Relaxed point defects in NbCu4Al8 (I4/mmm)

Each is one defect in a periodic cell, named by the atoms that it adds and removes. Nearby atoms may have rearranged, and its site needn't be the most stable one. Unless it was free, the lattice is the bulk crystal's, which may come from another functional.

One interstitial H atom (Al8Cu4HNb), relaxed in r2SCAN with the lattice free:
14
Lattice="0.0008 -0.003 5.0193 4.3123 -4.3036 -7.5322 4.3071 4.3181 -7.526" pbc="T T T"
Al 5.792 0.006 -9.996
Al 4.435 -1.355 -7.488
Al 6.843 0.005 -7.48
Al 4.434 1.361 -7.486
Al 4.437 -2.406 -4.972
Al 3.077 0.001 -4.977
Al 4.434 2.409 -4.968
Cu 2.28 -2.155 -3.703
Cu 2.278 2.154 -3.7
Al 2.027 -0.001 -2.46
Cu 2.283 -2.158 -1.194
Cu 2.28 2.154 -1.191
Nb 0.125 -0.004 0.167
H 0.125 -0.006 3.329
